Relaxed surfaces of KSbTe2 (R-3m)

Miller indices refer to the conventional cell with roughly a = 4.5 Å, c = 24.3 Å. A slab's termination, or an adsorbate's site, needn't be the most stable one. Unless it was free, the lattice is the bulk crystal's, which may come from another functional.

A (10-14) slab (5 K, 5 Sb and 10 Te atoms), relaxed in r2SCAN+rVV10:
20
Lattice="4.4439 0 0 0 9.6706 0 0 0 28.9571" pbc="T T F"
K 2.222 3.524 7.806
Te 0 6.238 7.829
Te 0 0.876 8.187
Sb 2.222 8.243 8.188
Te 2.222 8.319 11.025
Sb 0 0.887 11.111
K 0 5.612 11.195
Te 2.222 2.937 11.372
Te 0 0.645 14.327
Sb 2.222 2.793 14.479
K 2.222 7.629 14.479
Te 0 4.942 14.63
Te 2.222 2.649 17.585
Sb 0 4.699 17.846
K 0 9.645 17.762
Te 2.222 6.938 17.932
Te 0 4.71 20.77
Sb 2.222 7.014 20.769
Te 0 9.019 21.128
K 2.222 2.062 21.151

A (10-11) slab (8 K, 8 Sb and 16 Te atoms), relaxed in r2SCAN+rVV10:
32
Lattice="8.5891 0 0 2.2992 8.5853 0 0 0 30.769" pbc="T T F"
Sb 5.757 5.382 8.167
Te 6.595 2.808 8.765
Te 7.821 7.114 8.848
K 0.049 0.056 9.366
K 9.649 4.251 9.577
Te 4.117 5.807 10.447
Te 2.954 1.5 10.662
Sb 5.344 3.018 11.559
Sb 6.575 7.583 11.584
Te 6.686 0.516 12.393
Te 7.83 4.802 12.619
K 2.276 6.305 13.436
K 1.124 1.989 13.517
Te 4.181 3.512 14.365
Te 5.309 7.748 14.406
Sb 6.608 5.13 15.247
Sb 5.43 0.847 15.522
Te 7.856 2.465 16.404
Te 9.028 6.814 16.363
K 2.325 3.988 17.252
K 3.472 8.257 17.333
Te 4.208 1.175 18.15
Te 5.352 5.461 18.376
Sb 6.694 2.959 19.21
Sb 7.762 6.98 19.185
Te 9.084 4.477 20.107
Te 7.921 0.171 20.322
K 2.389 1.726 21.192
K 3.399 5.921 21.403
Te 6.516 7.448 21.921
Te 5.443 3.169 22.004
Sb 6.28 0.595 22.602

A (10-17) slab (12 K, 12 Sb and 24 Te atoms), relaxed in r2SCAN+rVV10:
48
Lattice="8.8878 0 0 -2.222 12.1585 0 0 0 31.1275" pbc="T T F"
K 6.665 11.952 7.777
Te 4.434 9.645 8.7
Te 0.012 9.653 8.703
Sb 6.661 7.73 9.255
Sb 2.212 7.183 9.391
Te 0.018 5.332 9.518
Te 4.438 5.379 9.541
K 2.263 2.893 10.384
K 6.634 2.923 10.424
Te 4.452 0.321 11.189
Te -0.006 0.376 11.202
Sb 0.011 10.451 11.513
Sb 4.436 10.46 11.505
Te 6.673 8.284 12.029
Te 2.213 8.258 12.056
K -0.006 5.669 12.949
K 4.449 5.687 12.967
Te 2.22 3.127 13.882
Te 6.667 3.127 13.89
Sb -0.013 1.02 14.348
Sb 4.453 0.965 14.287
Te 0.004 11.054 14.688
Te 4.441 11.054 14.686
K 2.215 8.522 15.564
K 6.673 8.533 15.563
Te -0.004 6 16.439
Te 4.447 6.001 16.441
Sb 2.235 3.876 16.779
Sb 6.657 3.931 16.841
Te 0.002 1.77 17.246
Te 4.443 1.769 17.238
K 0.006 11.386 18.178
K 4.439 11.368 18.161
Te 2.215 8.771 19.098
Te 6.675 8.797 19.071
Sb -0.011 6.604 19.615
Sb 4.452 6.595 19.623
Te 2.228 4.52 19.925
Te 6.658 4.575 19.939
K -0.041 2.003 20.743
K 4.476 1.973 20.704
Te -0.018 11.723 21.61
Te 4.45 11.675 21.586
Sb 6.676 9.871 21.736
Sb 2.227 9.325 21.873
Te -0.012 7.402 22.425
Te 4.454 7.41 22.428
K 2.222 5.102 23.351

A (01-12) slab (8 K, 8 Sb and 16 Te atoms), relaxed in r2SCAN+rVV10:
32
Lattice="8.5891 0 0 0 8.8878 0 0 0 30.2513" pbc="T T F"
K 0.081 0.135 7.783
Sb 4.412 6.63 8.291
Te 5.607 8.876 9.414
Te 5.487 4.397 9.532
Te 1.905 6.699 9.609
Te 1.841 2.228 9.763
Sb 3.026 0.174 11.371
K 7.463 2.249 11.445
K 7.396 6.606 11.379
Sb 3.153 4.339 11.511
Te 4.408 2.244 13.127
Te 4.424 6.594 13.263
Te 0.776 8.836 13.32
Te 0.712 4.469 13.419
Sb 2.105 6.657 15.042
K 6.3 8.859 15.065
Sb 1.885 2.213 15.209
K 6.279 4.415 15.187
Te 3.278 0.025 16.833
Te 3.215 4.392 16.932
Te 8.156 2.15 16.988
Te 8.171 6.688 17.124
Sb 0.838 8.783 18.74
K 5.117 6.693 18.807
K 5.184 2.162 18.872
Sb 0.964 4.618 18.88
Te 2.15 6.671 20.488
Te 2.085 2.255 20.642
Te 7.093 8.841 20.719
Te 6.973 4.433 20.837
Sb 8.167 2.186 21.96
K 3.91 4.579 22.468
